Relaxed structures from a DFT study of an adlayer of SiH3 on Si-terminated PtSi(011) (axes b < a < c)

They can include metastable forms and reference structures, such as a clean host or a free molecule. Learned potentials proposed many of the starting structures, and made any amorphous part.

A slab (H30Pt48Si58), relaxed in rev-vdW-DF2 with the first 48 atoms held:
136
Lattice="13.2958 0 0 -5.9615 11.8844 0 0 0 25" pbc="T T F"
Si 6.135 1.099 6
Si 12.101 1.52 6
Si 1.321 4.07 6
Si 7.286 4.491 6
Si -3.494 7.041 6
Si 2.472 7.462 6
Si 4.988 10.012 6
Si -2.342 10.433 6
Pt 3.877 0.831 6.859
Pt 8.06 2.352 6.859
Pt -0.938 3.802 6.859
Pt 3.245 5.323 6.859
Pt 7.544 6.773 6.859
Pt -1.569 8.294 6.859
Pt 2.729 9.744 6.859
Pt 6.912 11.265 6.859
Pt 10.164 0.376 7.21
Pt 1.167 1.826 7.21
Pt 5.35 3.347 7.21
Pt 9.648 4.797 7.21
Pt 0.535 6.318 7.21
Pt 4.834 7.768 7.21
Pt -4.279 9.289 7.21
Pt 0.019 10.739 7.21
Si 7.906 0.108 8.069
Si 10.422 2.658 8.069
Si 3.091 3.079 8.069
Si 5.607 5.629 8.069
Si -1.723 6.051 8.069
Si 0.793 8.601 8.069
Si 6.758 9.022 8.069
Si -4.021 11.572 8.069
Si 4.608 0.151 9.099
Si 7.124 2.701 9.099
Si -0.206 3.122 9.099
Si 2.31 5.672 9.099
Si 8.275 6.093 9.099
Si -2.505 8.643 9.099
Si 3.461 9.065 9.099
Si 5.977 11.615 9.099
Pt 0.567 0.984 9.958
Pt 4.866 2.433 9.958
Pt 9.049 3.955 9.958
Pt 0.051 5.405 9.958
Pt 4.234 6.926 9.958
Pt 8.533 8.376 9.958
Pt -0.58 9.897 9.958
Pt 3.719 11.347 9.958
Pt 6.94 0.477 10.23
Pt 6.367 4.928 10.249
Pt 11.185 1.951 10.283
Pt 2.118 3.444 10.27
Pt -2.679 6.401 10.255
Pt 1.555 7.902 10.277
Pt 5.796 9.391 10.271
Pt -3.281 10.879 10.254
Si 2.839 1.298 11.091
Si 8.936 1.646 11.081
Si -1.949 4.255 11.141
Si 4.124 4.61 11.077
Si 6.522 7.238 11.07
Si -0.686 7.574 11.081
Si 1.711 10.213 11.082
Si 7.76 10.585 11.157
Si -0.459 1.161 12.342
Si 5.497 1.657 12.288
Si 8.048 4.193 12.273
Si 0.668 4.587 12.306
Si 3.213 7.128 12.287
Si 9.187 7.565 12.252
Si -1.577 10.106 12.264
Si 4.365 10.532 12.29
Pt 1.516 2.362 13.046
Pt 5.696 3.958 13.03
Pt 10.032 5.391 13.024
Pt 5.199 8.325 13.004
Pt -3.914 9.887 12.991
Pt 0.397 11.343 12.955
Pt 10.486 0.95 13.052
Pt 7.804 1.909 13.148
Pt 2.988 4.837 13.146
Pt 0.881 6.888 13.067
Pt -1.807 7.829 13.142
Pt 3.578 0.396 13.155
Pt 7.229 6.353 13.154
Pt 2.419 9.317 13.174
Pt -1.232 3.397 13.403
Pt 6.657 10.793 13.443
Si 3.798 2.704 14.12
Si 9.73 3.181 14.127
Si 4.947 6.093 14.116
Si 7.571 8.622 14.104
Si 0.156 9.083 14.104
Si 2.571 11.639 14.131
Si 1.373 0.1 14.247
Si -1.02 5.747 14.228
H 4.283 10.041 15.542
Si -0.497 2.855 15.622
Si 5.653 10.626 15.636
H -0.392 1.377 15.754
H -1.351 11.119 15.813
H 0.834 3.434 15.959
H 7.667 4.495 16.033
H 9.356 6.995 16.049
Si -0.94 9.716 16.107
H 11.498 0.063 16.313
Si 8.935 3.746 16.272
Si 4.188 6.46 16.331
Si 8.211 7.926 16.262
H -2.159 8.875 16.287
Si 4.479 2.577 16.383
H 5.837 3.188 16.462
H 2.784 5.968 16.465
Si -0.578 6.166 16.531
H 0.179 7.455 16.493
Si 2.347 11.471 16.48
Si 1.591 0.168 16.615
H 4.228 7.923 16.628
H 6.349 9.719 16.606
H -1.444 3.289 16.707
H 7.012 0.257 16.822
H 4.549 1.178 16.89
H 7.093 7.179 16.914
H 2.267 10.034 16.874
H 1.925 1.563 17.021
H 9.897 4.631 16.988
H 8.654 2.547 17.115
H 8.643 9.045 17.148
H -3.266 11.153 17.057
H 9.402 0.25 17.244
H 3.541 3.373 17.232
H 0.282 5.198 17.262
H 5.053 5.732 17.307
H -1.844 6.377 17.293
H -5.605 11.634 17.336
H -0.135 9.675 17.362

A slab (H36Pt48Si60), relaxed in rev-vdW-DF2 with the first 48 atoms held:
144
Lattice="13.2958 0 0 -5.9615 11.8844 0 0 0 25" pbc="T T F"
Si 6.135 1.099 6
Si 12.101 1.52 6
Si 1.321 4.07 6
Si 7.286 4.491 6
Si -3.494 7.041 6
Si 2.472 7.462 6
Si 4.988 10.012 6
Si -2.342 10.433 6
Pt 3.877 0.831 6.859
Pt 8.06 2.352 6.859
Pt -0.938 3.802 6.859
Pt 3.245 5.323 6.859
Pt 7.544 6.773 6.859
Pt -1.569 8.294 6.859
Pt 2.729 9.744 6.859
Pt 6.912 11.265 6.859
Pt 10.164 0.376 7.21
Pt 1.167 1.826 7.21
Pt 5.35 3.347 7.21
Pt 9.648 4.797 7.21
Pt 0.535 6.318 7.21
Pt 4.834 7.768 7.21
Pt -4.279 9.289 7.21
Pt 0.019 10.739 7.21
Si 7.906 0.108 8.069
Si 10.422 2.658 8.069
Si 3.091 3.079 8.069
Si 5.607 5.629 8.069
Si -1.723 6.051 8.069
Si 0.793 8.601 8.069
Si 6.758 9.022 8.069
Si -4.021 11.572 8.069
Si 4.608 0.151 9.099
Si 7.124 2.701 9.099
Si -0.206 3.122 9.099
Si 2.31 5.672 9.099
Si 8.275 6.093 9.099
Si -2.505 8.643 9.099
Si 3.461 9.065 9.099
Si 5.977 11.615 9.099
Pt 0.567 0.984 9.958
Pt 4.866 2.433 9.958
Pt 9.049 3.955 9.958
Pt 0.051 5.405 9.958
Pt 4.234 6.926 9.958
Pt 8.533 8.376 9.958
Pt -0.58 9.897 9.958
Pt 3.719 11.347 9.958
Pt 6.941 0.47 10.248
Pt 6.353 4.923 10.241
Pt -3.27 10.883 10.232
Pt 11.17 1.955 10.3
Pt 2.116 3.444 10.284
Pt -2.67 6.394 10.266
Pt 1.554 7.897 10.269
Pt 5.797 9.392 10.287
Si 6.522 7.23 11.05
Si 2.854 1.297 11.087
Si 8.923 1.65 11.13
Si 4.106 4.621 11.125
Si -0.691 7.581 11.084
Si 1.721 10.208 11.081
Si 7.771 10.588 11.128
Si -1.935 4.244 11.162
Si 9.213 7.557 12.221
Si -0.472 1.141 12.32
Si 5.528 1.622 12.27
Si 8.067 4.142 12.263
Si 0.663 4.572 12.324
Si 3.203 7.121 12.274
Si -1.552 10.115 12.28
Si 4.376 10.512 12.265
Pt -3.894 9.896 12.928
Pt 1.505 2.362 13.036
Pt 5.692 3.922 12.982
Pt 10.031 5.372 13.025
Pt 0.852 6.884 13.026
Pt 5.207 8.265 12.995
Pt 0.436 11.325 12.98
Pt 10.501 0.903 13.05
Pt 7.272 6.325 13.103
Pt 3.594 0.404 13.152
Pt -1.815 7.835 13.16
Pt 2.433 9.312 13.17
Pt 7.845 1.915 13.354
Pt -1.231 3.381 13.444
Pt 2.997 4.892 13.355
Pt 6.681 10.74 13.39
Si 7.618 8.596 14.08
Si 0.153 9.069 14.11
Si 1.39 0.072 14.223
Si 3.751 2.713 14.166
Si 5.053 6.078 14.174
Si 2.628 11.616 14.23
Si 9.756 3.217 14.251
Si -1.077 5.751 14.268
H 4.244 9.77 15.261
H -0.524 1.046 15.539
Si 6.862 2.305 15.494
Si 5.622 10.27 15.525
Si -0.676 2.523 15.618
Si 2.373 5.587 15.564
H 5.758 1.334 15.738
H 6.358 3.686 15.705
H 2.385 7.064 15.768
H 1.033 5.029 15.883
H -3.227 8.827 15.893
H 9.096 6.623 15.954
Si 8.8 8.07 16.068
H 0.578 3.081 16.183
Si -0.349 9.721 16.327
H -0.643 11.182 16.253
H 6.191 9.206 16.404
H 5.55 11.501 16.362
Si 3.728 2.43 16.539
Si 9.45 3.93 16.502
Si 5.388 6.377 16.514
H 6.766 6.94 16.509
H 7.833 2.118 16.616
H 8.16 4.668 16.618
H 10.528 4.944 16.619
H 3.273 5.05 16.639
Si -0.878 6.192 16.617
Si 2.746 11.549 16.641
Si -4.473 11.635 16.587
H 11.583 2.712 16.68
H 0.255 7.164 16.718
H 3.851 0.974 16.818
H -1.518 9.04 16.933
H 7.726 10.678 16.908
H 2.399 2.893 17.03
H -3.202 10.957 16.965
H 9.685 0.708 17.062
H -2.081 6.899 17.148
H 4.48 7.371 17.157
H 0.847 9.471 17.181
H 3.162 10.219 17.172
H 1.425 11.873 17.245
H 4.782 3.145 17.307
H 5.462 5.133 17.324
H 1.272 0.956 17.431
H 8.221 8.399 17.403
H -0.58 5.023 17.494
H 9.592 2.984 17.642

A slab (H36Pt48Si60), relaxed in rev-vdW-DF2 with the first 48 atoms held:
144
Lattice="13.2958 0 0 -5.9615 11.8844 0 0 0 25" pbc="T T F"
Si 6.135 1.099 6
Si 12.101 1.52 6
Si 1.321 4.07 6
Si 7.286 4.491 6
Si -3.494 7.041 6
Si 2.472 7.462 6
Si 4.988 10.012 6
Si -2.342 10.433 6
Pt 3.877 0.831 6.859
Pt 8.06 2.352 6.859
Pt -0.938 3.802 6.859
Pt 3.245 5.323 6.859
Pt 7.544 6.773 6.859
Pt -1.569 8.294 6.859
Pt 2.729 9.744 6.859
Pt 6.912 11.265 6.859
Pt 10.164 0.376 7.21
Pt 1.167 1.826 7.21
Pt 5.35 3.347 7.21
Pt 9.648 4.797 7.21
Pt 0.535 6.318 7.21
Pt 4.834 7.768 7.21
Pt -4.279 9.289 7.21
Pt 0.019 10.739 7.21
Si 7.906 0.108 8.069
Si 10.422 2.658 8.069
Si 3.091 3.079 8.069
Si 5.607 5.629 8.069
Si -1.723 6.051 8.069
Si 0.793 8.601 8.069
Si 6.758 9.022 8.069
Si -4.021 11.572 8.069
Si 4.608 0.151 9.099
Si 7.124 2.701 9.099
Si -0.206 3.122 9.099
Si 2.31 5.672 9.099
Si 8.275 6.093 9.099
Si -2.505 8.643 9.099
Si 3.461 9.065 9.099
Si 5.977 11.615 9.099
Pt 0.567 0.984 9.958
Pt 4.866 2.433 9.958
Pt 9.049 3.955 9.958
Pt 0.051 5.405 9.958
Pt 4.234 6.926 9.958
Pt 8.533 8.376 9.958
Pt -0.58 9.897 9.958
Pt 3.719 11.347 9.958
Pt 6.938 0.474 10.235
Pt -2.68 6.39 10.244
Pt 11.178 1.956 10.298
Pt 2.117 3.437 10.258
Pt 6.349 4.93 10.275
Pt 1.542 7.876 10.342
Pt 5.8 9.388 10.287
Pt -3.279 10.887 10.255
Si -0.723 7.598 11.041
Si 1.726 10.211 11.048
Si 2.863 1.301 11.093
Si 8.929 1.653 11.119
Si 4.103 4.609 11.149
Si 6.527 7.234 11.069
Si -1.924 4.248 11.157
Si 7.762 10.601 11.153
Si 9.188 7.594 12.226
Si -1.579 10.124 12.242
Si -0.432 1.203 12.345
Si 5.556 1.63 12.264
Si 8.081 4.141 12.254
Si 0.706 4.581 12.295
Si 3.279 7.133 12.26
Si 4.422 10.534 12.267
Pt 0.442 11.323 12.931
Pt 1.572 2.396 13.019
Pt 10.032 5.402 12.984
Pt 5.245 8.325 13.033
Pt -3.909 9.911 12.991
Pt 10.536 0.932 13.062
Pt 5.775 3.887 13.066
Pt 7.295 6.319 13.122
Pt -1.825 7.857 13.107
Pt 2.456 9.318 13.119
Pt 3.616 0.391 13.166
Pt 0.901 6.906 13.17
Pt 7.88 1.892 13.355
Pt 3.146 4.883 13.384
Pt 6.7 10.835 13.443
Pt -1.21 3.446 13.463
Si 7.563 8.626 14.073
Si 0.121 9.127 14.07
Si 2.663 11.581 14.146
Si 3.874 2.622 14.171
Si 9.765 3.254 14.209
Si 5.161 6.11 14.241
Si 1.426 0.113 14.278
Si -1.128 5.805 14.287
H 2.797 4.768 15.052
Si 1.89 6.218 15.165
H 4.399 9.911 15.509
H -0.32 1.289 15.614
Si 7.177 2.058 15.629
Si 5.708 10.619 15.63
Si -0.648 2.736 15.678
H 2.744 7.249 15.807
H 5.889 1.349 15.891
H 9.594 7.312 15.857
H -1.129 11.305 15.909
H -2.274 9.184 16.039
H 7.027 3.478 16.05
Si -0.94 9.836 16.086
H 0.534 3.447 16.239
H 8.273 5.255 16.205
H 1.215 5.394 16.2
Si 8.433 8.172 16.192
H 11.425 0.037 16.312
Si 9.37 4.26 16.323
H 2.438 9.4 16.447
Si 2.448 10.897 16.422
H 10.635 5.034 16.478
H 8.186 1.5 16.587
Si 3.945 2.757 16.556
Si -0.944 6.361 16.627
Si 5.037 6.355 16.618
H 0.16 7.389 16.617
H 6.441 9.753 16.61
Si 1.553 0.179 16.664
H 11.571 2.819 16.722
H -4.388 9.424 16.837
H 5.106 3.611 16.921
H 1.091 11.329 16.868
H 2.716 3.48 17.006
H 4.995 7.805 16.971
H 1.624 1.589 17.125
H 7.539 7.467 17.147
H 3.825 5.703 17.196
H 6.23 5.712 17.24
H -2.12 7.067 17.207
H -3.206 11.34 17.171
H 4.076 1.459 17.268
H -5.617 11.473 17.299
H -0.302 9.531 17.397
H 3.438 11.427 17.402
H 9.227 3.449 17.566
H -0.533 5.271 17.559

A slab (H36Pt48Si60), relaxed in rev-vdW-DF2 with the first 48 atoms held:
144
Lattice="13.2958 0 0 -5.9615 11.8844 0 0 0 25" pbc="T T F"
Si 6.135 1.099 6
Si 12.101 1.52 6
Si 1.321 4.07 6
Si 7.286 4.491 6
Si -3.494 7.041 6
Si 2.472 7.462 6
Si 4.988 10.012 6
Si -2.342 10.433 6
Pt 3.877 0.831 6.859
Pt 8.06 2.352 6.859
Pt -0.938 3.802 6.859
Pt 3.245 5.323 6.859
Pt 7.544 6.773 6.859
Pt -1.569 8.294 6.859
Pt 2.729 9.744 6.859
Pt 6.912 11.265 6.859
Pt 10.164 0.376 7.21
Pt 1.167 1.826 7.21
Pt 5.35 3.347 7.21
Pt 9.648 4.797 7.21
Pt 0.535 6.318 7.21
Pt 4.834 7.768 7.21
Pt -4.279 9.289 7.21
Pt 0.019 10.739 7.21
Si 7.906 0.108 8.069
Si 10.422 2.658 8.069
Si 3.091 3.079 8.069
Si 5.607 5.629 8.069
Si -1.723 6.051 8.069
Si 0.793 8.601 8.069
Si 6.758 9.022 8.069
Si -4.021 11.572 8.069
Si 4.608 0.151 9.099
Si 7.124 2.701 9.099
Si -0.206 3.122 9.099
Si 2.31 5.672 9.099
Si 8.275 6.093 9.099
Si -2.505 8.643 9.099
Si 3.461 9.065 9.099
Si 5.977 11.615 9.099
Pt 0.567 0.984 9.958
Pt 4.866 2.433 9.958
Pt 9.049 3.955 9.958
Pt 0.051 5.405 9.958
Pt 4.234 6.926 9.958
Pt 8.533 8.376 9.958
Pt -0.58 9.897 9.958
Pt 3.719 11.347 9.958
Pt 6.938 0.474 10.235
Pt -2.68 6.39 10.245
Pt 11.178 1.957 10.298
Pt 2.117 3.437 10.258
Pt 6.349 4.93 10.275
Pt 1.542 7.876 10.342
Pt 5.8 9.388 10.287
Pt -3.279 10.887 10.255
Si -0.723 7.598 11.041
Si 1.726 10.212 11.048
Si 2.863 1.301 11.093
Si 8.929 1.653 11.12
Si 4.103 4.609 11.149
Si 6.527 7.234 11.069
Si -1.923 4.248 11.156
Si 7.762 10.6 11.152
Si 9.188 7.593 12.226
Si -1.578 10.123 12.243
Si -0.433 1.202 12.345
Si 5.556 1.63 12.264
Si 8.08 4.14 12.253
Si 0.705 4.58 12.296
Si 3.278 7.133 12.261
Si 4.422 10.533 12.267
Pt 0.441 11.322 12.931
Pt 1.572 2.395 13.018
Pt 10.031 5.401 12.983
Pt 5.244 8.324 13.032
Pt -3.909 9.91 12.991
Pt 10.535 0.931 13.062
Pt 5.773 3.887 13.065
Pt 7.294 6.318 13.121
Pt -1.826 7.855 13.107
Pt 2.456 9.317 13.119
Pt 3.616 0.39 13.166
Pt 0.9 6.905 13.171
Pt 7.879 1.892 13.355
Pt 3.145 4.881 13.382
Pt 6.7 10.833 13.442
Pt -1.212 3.444 13.463
Si 7.564 8.625 14.073
Si 0.122 9.125 14.07
Si 2.662 11.581 14.146
Si 3.872 2.621 14.17
Si 9.764 3.254 14.211
Si 5.159 6.11 14.239
Si 1.426 0.11 14.278
Si -1.129 5.802 14.286
H 2.803 4.774 15.053
Si 1.888 6.217 15.168
H 4.397 9.912 15.506
H -0.323 1.287 15.613
Si 7.174 2.059 15.628
Si 5.709 10.616 15.63
Si -0.651 2.734 15.678
H 2.743 7.247 15.81
H 5.886 1.35 15.892
H 9.594 7.309 15.858
H -1.131 11.299 15.91
H 7.024 3.48 16.048
H -2.268 9.174 16.048
Si -0.936 9.831 16.088
H 0.531 3.444 16.239
H 8.273 5.253 16.207
H 1.215 5.389 16.201
Si 8.433 8.17 16.192
H 11.429 0.033 16.314
Si 9.37 4.258 16.324
H 2.443 9.404 16.449
Si 2.45 10.902 16.422
H 10.633 5.034 16.486
H 8.183 1.503 16.586
Si 3.942 2.756 16.556
Si -0.945 6.355 16.628
Si 5.037 6.355 16.616
H 0.16 7.384 16.614
H 6.439 9.745 16.607
Si 1.551 0.177 16.663
H 11.568 2.814 16.721
H -4.386 9.422 16.836
H 5.103 3.608 16.923
H 1.092 11.332 16.869
H 2.712 3.479 17.006
H 4.995 7.803 16.974
H 1.62 1.586 17.126
H 7.539 7.467 17.148
H 3.828 5.701 17.197
H 6.233 5.711 17.233
H -2.117 7.065 17.21
H -3.209 11.337 17.172
H 4.07 1.457 17.266
H -5.619 11.469 17.297
H -0.291 9.53 17.397
H 3.44 11.433 17.401
H 9.224 3.443 17.565
H -0.531 5.266 17.559

A slab (H36Pt48Si60), relaxed in rev-vdW-DF2 with the first 48 atoms held:
144
Lattice="13.2958 0 0 -5.9615 11.8844 0 0 0 25" pbc="T T F"
Si 6.135 1.099 6
Si 12.101 1.52 6
Si 1.321 4.07 6
Si 7.286 4.491 6
Si -3.494 7.041 6
Si 2.472 7.462 6
Si 4.988 10.012 6
Si -2.342 10.433 6
Pt 3.877 0.831 6.859
Pt 8.06 2.352 6.859
Pt -0.938 3.802 6.859
Pt 3.245 5.323 6.859
Pt 7.544 6.773 6.859
Pt -1.569 8.294 6.859
Pt 2.729 9.744 6.859
Pt 6.912 11.265 6.859
Pt 10.164 0.376 7.21
Pt 1.167 1.826 7.21
Pt 5.35 3.347 7.21
Pt 9.648 4.797 7.21
Pt 0.535 6.318 7.21
Pt 4.834 7.768 7.21
Pt -4.279 9.289 7.21
Pt 0.019 10.739 7.21
Si 7.906 0.108 8.069
Si 10.422 2.658 8.069
Si 3.091 3.079 8.069
Si 5.607 5.629 8.069
Si -1.723 6.051 8.069
Si 0.793 8.601 8.069
Si 6.758 9.022 8.069
Si -4.021 11.572 8.069
Si 4.608 0.151 9.099
Si 7.124 2.701 9.099
Si -0.206 3.122 9.099
Si 2.31 5.672 9.099
Si 8.275 6.093 9.099
Si -2.505 8.643 9.099
Si 3.461 9.065 9.099
Si 5.977 11.615 9.099
Pt 0.567 0.984 9.958
Pt 4.866 2.433 9.958
Pt 9.049 3.955 9.958
Pt 0.051 5.405 9.958
Pt 4.234 6.926 9.958
Pt 8.533 8.376 9.958
Pt -0.58 9.897 9.958
Pt 3.719 11.347 9.958
Pt -3.255 10.877 10.237
Pt 6.951 0.468 10.268
Pt 11.167 1.968 10.276
Pt 2.116 3.448 10.273
Pt 6.352 4.911 10.261
Pt -2.674 6.402 10.256
Pt 1.551 7.898 10.272
Pt 5.787 9.364 10.359
Si 6.541 7.209 11.04
Si 2.852 1.306 11.075
Si 8.91 1.667 11.119
Si -1.931 4.257 11.148
Si 4.107 4.629 11.131
Si -0.69 7.584 11.096
Si 1.726 10.198 11.1
Si 7.8 10.561 11.075
Si 5.501 1.603 12.249
Si 9.181 7.56 12.246
Si 4.375 10.56 12.242
Si -0.451 1.225 12.272
Si 8.037 4.115 12.282
Si 0.671 4.631 12.333
Si 3.221 7.17 12.287
Si -1.582 10.112 12.285
Pt 10.529 0.985 12.983
Pt 1.505 2.42 13.031
Pt 5.699 3.881 13.039
Pt 10.012 5.373 12.99
Pt -3.927 9.894 12.965
Pt 0.397 11.279 12.964
Pt 3.548 0.409 13.139
Pt 7.23 6.313 13.101
Pt 0.877 6.946 13.059
Pt -1.835 7.831 13.161
Pt 5.176 8.355 13.248
Pt 2.47 9.394 13.247
Pt 6.682 10.818 13.151
Pt 3.014 4.921 13.347
Pt 7.805 1.827 13.359
Pt -1.225 3.429 13.428
Si 7.541 8.61 14.062
Si 0.141 9.088 14.138
Si 1.329 0.115 14.153
Si 3.736 2.732 14.184
Si 9.731 3.196 14.162
Si -1.085 5.775 14.273
Si 5.074 6.018 14.252
Si 2.833 11.667 14.264
H 5.223 1.302 15.206
H 12.415 1.015 15.505
Si 6.683 1.423 15.462
Si 4.693 8.957 15.494
Si -0.873 2.503 15.617
Si 2.311 5.424 15.576
H 4.83 10.434 15.559
H 0.968 4.835 15.828
H 2.292 6.868 15.923
H 3.368 8.546 16.03
H -3.355 8.848 15.969
H 7.859 4.646 16.073
H 8.938 6.67 16.055
Si 8.651 8.122 16.098
H 6.903 0.128 16.179
H 0.411 2.936 16.221
H -1.224 11.015 16.171
Si 9.174 3.986 16.295
Si -0.513 9.715 16.325
H 3.414 0.737 16.521
Si 3.509 2.228 16.502
H 6.918 2.505 16.461
H 5.736 8.477 16.451
H 7.033 10.797 16.545
Si -5.015 11.62 16.48
H 11.37 2.781 16.646
H 3.203 4.791 16.604
H 10.192 5.016 16.611
Si 5.456 5.898 16.614
Si -0.931 6.095 16.646
Si 3.413 11.81 16.614
H 10.825 0.202 16.805
H 6.799 6.497 16.83
H 5.563 4.449 16.933
H 0.242 6.988 16.893
H -1.446 8.781 16.997
H -3.887 10.791 17
H 2.247 2.758 17.09
H -2.138 6.791 17.177
H 0.705 9.867 17.178
H 8.663 1.062 17.262
H 3.018 10.566 17.335
H 0.789 0.91 17.379
H 4.651 2.615 17.375
H -0.741 4.831 17.416
H 7.978 8.494 17.376
H 9.091 3.062 17.457
H 4.501 6.563 17.546

A slab (H42Pt48Si62), relaxed in rev-vdW-DF2 with the first 48 atoms held:
152
Lattice="13.2958 0 0 -5.9615 11.8844 0 0 0 25" pbc="T T F"
Si 6.135 1.099 6
Si 12.101 1.52 6
Si 1.321 4.07 6
Si 7.286 4.491 6
Si -3.494 7.041 6
Si 2.472 7.462 6
Si 4.988 10.012 6
Si -2.342 10.433 6
Pt 3.877 0.831 6.859
Pt 8.06 2.352 6.859
Pt -0.938 3.802 6.859
Pt 3.245 5.323 6.859
Pt 7.544 6.773 6.859
Pt -1.569 8.294 6.859
Pt 2.729 9.744 6.859
Pt 6.912 11.265 6.859
Pt 10.164 0.376 7.21
Pt 1.167 1.826 7.21
Pt 5.35 3.347 7.21
Pt 9.648 4.797 7.21
Pt 0.535 6.318 7.21
Pt 4.834 7.768 7.21
Pt -4.279 9.289 7.21
Pt 0.019 10.739 7.21
Si 7.906 0.108 8.069
Si 10.422 2.658 8.069
Si 3.091 3.079 8.069
Si 5.607 5.629 8.069
Si -1.723 6.051 8.069
Si 0.793 8.601 8.069
Si 6.758 9.022 8.069
Si -4.021 11.572 8.069
Si 4.608 0.151 9.099
Si 7.124 2.701 9.099
Si -0.206 3.122 9.099
Si 2.31 5.672 9.099
Si 8.275 6.093 9.099
Si -2.505 8.643 9.099
Si 3.461 9.065 9.099
Si 5.977 11.615 9.099
Pt 0.567 0.984 9.958
Pt 4.866 2.433 9.958
Pt 9.049 3.955 9.958
Pt 0.051 5.405 9.958
Pt 4.234 6.926 9.958
Pt 8.533 8.376 9.958
Pt -0.58 9.897 9.958
Pt 3.719 11.347 9.958
Pt 6.365 4.918 10.237
Pt 6.942 0.453 10.267
Pt 11.164 1.956 10.264
Pt 1.516 7.918 10.293
Pt 5.783 9.359 10.269
Pt 2.134 3.42 10.353
Pt -2.679 6.403 10.352
Pt -3.288 10.855 10.353
Si 2.889 1.28 11.088
Si 8.915 1.66 11.101
Si -1.93 4.256 11.064
Si 4.13 4.626 11.074
Si 6.565 7.221 11.117
Si 1.744 10.205 11.147
Si 7.73 10.591 11.082
Si -0.742 7.642 11.218
Si -0.404 1.221 12.235
Si 8.089 4.227 12.239
Si 0.73 4.619 12.22
Si 3.186 7.151 12.229
Si 9.247 7.61 12.239
Si -1.538 10.207 12.242
Si 5.562 1.646 12.269
Si 4.336 10.534 12.264
Pt 10.533 0.937 12.995
Pt 5.711 3.946 12.951
Pt 0.884 6.876 12.995
Pt 5.158 8.338 13.001
Pt 0.456 11.406 13.013
Pt -1.19 3.399 13.146
Pt 3.596 0.467 13.196
Pt 3.034 4.852 13.165
Pt 10.104 5.477 13.189
Pt -3.923 9.885 13.17
Pt 7.963 2.038 13.347
Pt 1.526 2.438 13.258
Pt 7.243 6.429 13.314
Pt 6.668 10.886 13.294
Pt 2.452 9.344 13.417
Pt -1.62 8.032 13.505
Si -0.928 5.691 14.188
Si 4.931 6.078 14.16
Si 1.335 0.161 14.299
Si 3.851 2.711 14.272
Si 9.99 3.044 14.318
Si 7.325 8.781 14.275
Si 2.634 11.714 14.289
Si 0.276 9.378 14.405
H 7.273 5.929 14.966
Si 8.941 5.875 15.175
H -2.04 7.994 15.196
Si -2.857 9.474 15.195
H 2.958 6.827 15.261
Si 0.902 3.233 15.398
Si 5.827 11.459 15.428
H 5.852 1.574 15.464
Si 7.024 2.495 15.457
H 1.216 4.687 15.543
Si 3.012 8.312 15.489
H -1.929 10.577 15.543
H 6.678 3.926 15.628
H 4.522 10.781 15.625
H 11.711 1.017 15.761
H -0.494 2.969 15.836
H 9.296 7.124 15.896
H 4.37 8.72 15.921
H 8.562 4.893 16.229
H 1.723 2.564 16.434
H -3.56 9.058 16.425
Si 4.685 5.793 16.537
Si -0.574 6.024 16.532
H 0.587 6.974 16.519
H 6.644 10.893 16.546
H 3.488 4.892 16.601
Si 1.344 0.141 16.73
H 7.793 2.146 16.677
Si 4.245 2.398 16.715
Si 10.336 3.305 16.701
H 10.869 4.699 16.724
H 6.904 6.906 16.734
H 2.134 8.445 16.676
Si 7.092 8.384 16.665
Si 2.737 11.703 16.701
Si -0.137 9.779 16.789
H 4.542 0.958 16.916
H -0.537 11.201 16.955
H 2.677 0.624 17.143
H 9.715 0.818 17.144
H -1.747 6.763 17.102
H 5.451 3.129 17.189
H 5.833 5.137 17.224
H -1.288 8.917 17.192
H 3.178 10.377 17.221
H 11.381 2.415 17.282
H 4.349 7.001 17.341
H 5.879 8.989 17.279
H -4.655 10.638 17.255
H 7.412 0.134 17.381
H 0.31 0.958 17.425
H -0.235 4.905 17.457
H 9.179 3.323 17.636
H 8.242 8.669 17.565
H 3.179 2.819 17.677
H 0.945 9.503 17.774
